Relaxed structures: P-3m1 La2O3(01-11) on Pnma SnSe(100)

2 cells of La2O3(01-11) on 3 of SnSe(100), with [2-1-10] along [010]; the film is strained by +4.8% and −0.7% in the plane and −2.9% along its normal. The learned potential PET-MAD placed the film on the substrate, for up to three pairs of terminations. DFT then relaxed up to 6 Å on each side of the interface, with the rest of the substrate held and the rest of the film rigid, and the same atoms of each slab alone.

The interface (28 La, 42 O, 24 Se and 24 Sn atoms), relaxed in r2SCAN+rVV10:
118
Lattice="4.1122 0 0 0 13.8242 0 0 0 56" pbc="T T F"
Sn 3.068 4.126 7.252
Sn 3.068 8.734 7.252
Sn 3.068 13.342 7.252
Se 1.012 2.27 7.557
Se 1.012 6.878 7.557
Se 1.012 11.486 7.557
Se 3.067 4.575 9.954
Se 3.067 9.184 9.954
Se 3.067 13.792 9.954
Sn 1.01 1.81 10.257
Sn 1.01 6.418 10.257
Sn 1.01 11.026 10.257
Sn 3.084 2.869 13.016
Sn 3.084 7.477 13.016
Sn 3.084 12.085 13.016
Se 1.028 0.089 13.352
Se 1.028 4.697 13.352
Se 1.028 9.305 13.352
Se 3.084 2.393 15.741
Se 3.084 7.001 15.741
Se 3.084 11.609 15.741
Sn 1.028 0.565 16.077
Sn 1.028 5.173 16.077
Sn 1.028 9.781 16.077
Sn 3.084 4.043 18.759
Sn 3.084 8.651 18.759
Sn 3.084 13.259 18.759
Se 1.028 2.216 19.095
Se 1.028 6.824 19.095
Se 1.028 11.432 19.095
Se 3.084 4.519 21.484
Se 3.084 9.128 21.484
Se 3.084 13.736 21.484
Sn 1.028 1.739 21.82
Sn 1.028 6.347 21.82
Sn 1.028 10.955 21.82
Sn 3.088 12.009 24.529
Sn 3.093 2.893 24.569
Sn 3.078 7.621 24.579
Se 1.025 9.417 24.681
Se 1.033 0.066 24.836
Se 1.033 4.738 24.94
Se 3.096 2.32 27.25
Se 3.084 11.783 27.28
Sn 1.039 0.448 27.473
Se 3.065 7.06 27.483
Sn 1.007 5.214 27.603
Sn 1.022 9.977 27.701
O 1.013 10.629 29.748
O 2.948 3.769 30.159
La 0.844 2.738 30.437
La 3.069 9.451 30.54
O 3.366 0.618 30.931
O 1.026 7.815 30.939
La 0.98 12.72 30.995
La 2.964 5.839 31.069
O 3.086 11.557 31.575
O 0.907 4.878 31.671
O 1.051 2.168 32.7
O 3.054 9.016 32.778
La 3.098 1.047 33.279
La 0.997 7.918 33.339
O 1.013 12.959 33.472
O 2.989 6.061 33.576
La 1.023 4.201 33.932
La 3.057 11.114 33.914
O 3.082 3.14 34.536
O 1.001 10.068 34.535
O 3.06 0.405 35.627
O 1.004 7.317 35.627
La 3.062 6.223 36.203
La 1.006 13.135 36.203
O 1.003 4.357 36.507
O 3.059 11.269 36.507
La 3.064 2.489 36.812
La 1.008 9.401 36.812
O 1.007 1.397 37.393
O 3.063 8.309 37.393
O 3.06 5.67 38.508
O 1.004 12.582 38.508
La 1.006 4.577 39.084
La 3.062 11.489 39.084
O 3.059 2.711 39.388
O 1.003 9.623 39.388
La 1.008 0.843 39.693
La 3.064 7.755 39.693
O 1.007 6.663 40.274
O 3.063 13.575 40.274
O 1.004 4.024 41.389
O 3.06 10.936 41.389
La 3.062 2.93 41.965
La 1.006 9.842 41.965
O 1.003 1.064 42.269
O 3.059 7.976 42.269
La 1.008 6.108 42.574
La 3.064 13.02 42.574
O 3.063 5.016 43.155
O 1.007 11.928 43.155
O 3.06 2.33 44.246
O 1.004 9.242 44.246
La 1.005 1.272 44.809
La 3.061 8.184 44.809
O 0.996 6.336 45.205
O 3.052 13.248 45.205
La 3.062 4.431 45.478
La 1.005 11.343 45.478
O 1.006 3.333 46.039
O 3.062 10.245 46.039
O 0.999 0.748 47.094
O 3.055 7.66 47.094
La 0.998 6.58 47.656
La 3.054 13.492 47.656
O 3.062 4.811 47.841
O 1.005 11.723 47.841
La 0.998 2.764 48.291
La 3.054 9.676 48.291
O 3.056 1.699 48.783
O 1 8.611 48.783

The strained slab of P-3m1 La2O3(01-11) alone (28 La and 42 O atoms), relaxed in r2SCAN+rVV10:
70
Lattice="4.1122 0 0 0 13.8242 0 0 0 32" pbc="T T F"
O 2.978 3.848 6.569
O 0.92 10.76 6.569
La 0.875 2.794 7.091
La 2.929 9.706 7.091
O 3.343 0.797 7.511
O 1.287 7.709 7.511
La 2.973 5.883 7.7
La 0.915 12.795 7.7
O 0.938 4.844 8.285
O 2.993 11.756 8.285
O 1.045 2.216 9.35
O 3.101 9.128 9.349
La 3.092 1.111 9.919
La 1.036 8.023 9.919
O 3.001 6.126 10.179
O 0.943 13.038 10.179
La 1.022 4.271 10.57
La 3.078 11.183 10.57
O 3.08 3.215 11.156
O 1.024 10.127 11.156
O 3.063 0.499 12.248
O 1.007 7.412 12.248
La 3.065 6.318 12.824
La 1.009 13.23 12.824
O 1.006 4.452 13.128
O 3.062 11.364 13.128
La 3.067 2.584 13.433
La 1.01 9.496 13.433
O 1.01 1.492 14.014
O 3.066 8.404 14.014
O 3.063 5.765 15.129
O 1.007 12.677 15.129
La 1.009 4.671 15.705
La 3.065 11.584 15.705
O 3.062 2.805 16.009
O 1.006 9.718 16.009
La 1.01 0.937 16.314
La 3.067 7.849 16.314
O 1.01 6.758 16.895
O 3.066 13.67 16.895
O 1.007 4.119 18.009
O 3.063 11.031 18.009
La 3.065 3.025 18.586
La 1.009 9.937 18.586
O 1.006 1.159 18.89
O 3.062 8.071 18.89
La 1.01 6.203 19.195
La 3.067 13.115 19.195
O 3.066 5.111 19.776
O 1.01 12.023 19.776
O 3.063 2.425 20.866
O 1.007 9.337 20.866
La 1.008 1.367 21.43
La 3.064 8.279 21.43
O 0.999 6.431 21.826
O 3.055 13.343 21.826
La 3.064 4.526 22.099
La 1.008 11.438 22.099
O 1.009 3.427 22.659
O 3.065 10.339 22.659
O 1.002 0.843 23.715
O 3.058 7.755 23.715
La 1.001 6.674 24.277
La 3.057 13.586 24.277
O 3.064 4.906 24.461
O 1.008 11.818 24.461
La 1.001 2.859 24.912
La 3.057 9.771 24.912
O 3.059 1.794 25.404
O 1.003 8.706 25.404
